Relaxed crystal structures

LiZrIrSn (F-43m), relaxed in r2SCAN+rVV10:
{"group": "F-43m", "cell": {"a": 6.44}, "sites": [["Zr", "4a", 0, 0, 0], ["Sn", "4b", 0.5, 0.5, 0.5], ["Ir", "4c", 0.25, 0.25, 0.25], ["Li", "4d", 0.75, 0.75, 0.75]]}

LiTiIrSn (F-43m), relaxed in r2SCAN+rVV10:
{"group": "F-43m", "cell": {"a": 6.257}, "sites": [["Ti", "4a", 0, 0, 0], ["Sn", "4b", 0.5, 0.5, 0.5], ["Ir", "4c", 0.25, 0.25, 0.25], ["Li", "4d", 0.75, 0.75, 0.75]]}

LiTaOsSn (F-43m), relaxed in r2SCAN+rVV10:
{"group": "F-43m", "cell": {"a": 6.302}, "sites": [["Ta", "4a", 0, 0, 0], ["Sn", "4b", 0.5, 0.5, 0.5], ["Os", "4c", 0.25, 0.25, 0.25], ["Li", "4d", 0.75, 0.75, 0.75]]}

MgZrOsSn (F-43m), relaxed in r2SCAN+rVV10:
{"group": "F-43m", "cell": {"a": 6.568}, "sites": [["Zr", "4a", 0, 0, 0], ["Sn", "4b", 0.5, 0.5, 0.5], ["Os", "4c", 0.25, 0.25, 0.25], ["Mg", "4d", 0.75, 0.75, 0.75]]}

LiZrRhSn (F-43m), relaxed in r2SCAN+rVV10:
{"group": "F-43m", "cell": {"a": 6.422}, "sites": [["Zr", "4a", 0, 0, 0], ["Sn", "4b", 0.5, 0.5, 0.5], ["Rh", "4c", 0.25, 0.25, 0.25], ["Li", "4d", 0.75, 0.75, 0.75]]}

LiHfRhSn (F-43m), relaxed in r2SCAN+rVV10:
{"group": "F-43m", "cell": {"a": 6.386}, "sites": [["Hf", "4a", 0, 0, 0], ["Sn", "4b", 0.5, 0.5, 0.5], ["Rh", "4c", 0.25, 0.25, 0.25], ["Li", "4d", 0.75, 0.75, 0.75]]}

Li3Zr3Rh3Sn2Si (Imm2), relaxed in r2SCAN+rVV10:
{"group": "Imm2", "cell": {"a": 4.472, "b": 13.428, "c": 6.347}, "sites": [["Si", "2a", 0, 0, 0.995], ["Sn", "4d", 0, 0.3336, -0.0067], ["Zr", "2a", 0, 0, 0.4933], ["Zr", "4d", 0, 0.3347, 0.4931], ["Rh", "4d", 0, 0.1595, 0.2328], ["Rh", "2b", 0, 0.5, 0.26], ["Li", "4d", 0, 0.1607, 0.7527], ["Li", "2b", 0, 0.5, 0.728]]}

Li3Zr2TiRh3Sn2Ge (Imm2), relaxed in r2SCAN+rVV10:
{"group": "Imm2", "cell": {"a": 4.447, "b": 13.306, "c": 6.324}, "sites": [["Ge", "2a", 0, 0, 0], ["Sn", "4d", 0, 0.3328, 0.002], ["Ti", "2a", 0, 0, 0.497], ["Zr", "4d", 0, 0.3356, 0.5015], ["Rh", "4d", 0, 0.1583, 0.2506], ["Rh", "2b", 0, 0.5, 0.2514], ["Li", "4d", 0, 0.1567, 0.7504], ["Li", "2b", 0, 0.5, 0.7543]]}

Li3Zr2TiRh3Sn2Ge (I-4m2), relaxed in r2SCAN+rVV10:
{"group": "I-4m2", "cell": {"a": 4.448, "c": 18.87}, "sites": [["Ge", "2a", 0, 0, 0], ["Ti", "2b", 0, 0, 0.5], ["Zr", "4e", 0, 0, 0.1623], ["Sn", "4e", 0, 0, 0.3364], ["Rh", "4f", 0, 0.5, 0.0756], ["Rh", "2d", 0, 0.5, 0.75], ["Li", "2c", 0, 0.5, 0.25], ["Li", "4f", 0, 0.5, 0.9276]]}

Li3Zr2TiRh3Sn2Ge (P4/nmm), relaxed in r2SCAN+rVV10:
{"group": "P4/nmm", "origin": 1, "cell": {"a": 4.616, "c": 18.108}, "sites": [["Rh", "2a", 0, 0, 0], ["Rh", "4f", 0, 0, 0.3254], ["Li", "4f", 0, 0, 0.1496], ["Li", "2b", 0, 0, 0.5], ["Ge", "2c", 0, 0.5, 0.0838], ["Zr", "2c", 0, 0.5, 0.2443], ["Sn", "2c", 0, 0.5, 0.4185], ["Zr", "2c", 0, 0.5, 0.5927], ["Sn", "2c", 0, 0.5, 0.7672], ["Ti", "2c", 0, 0.5, 0.9343]]}
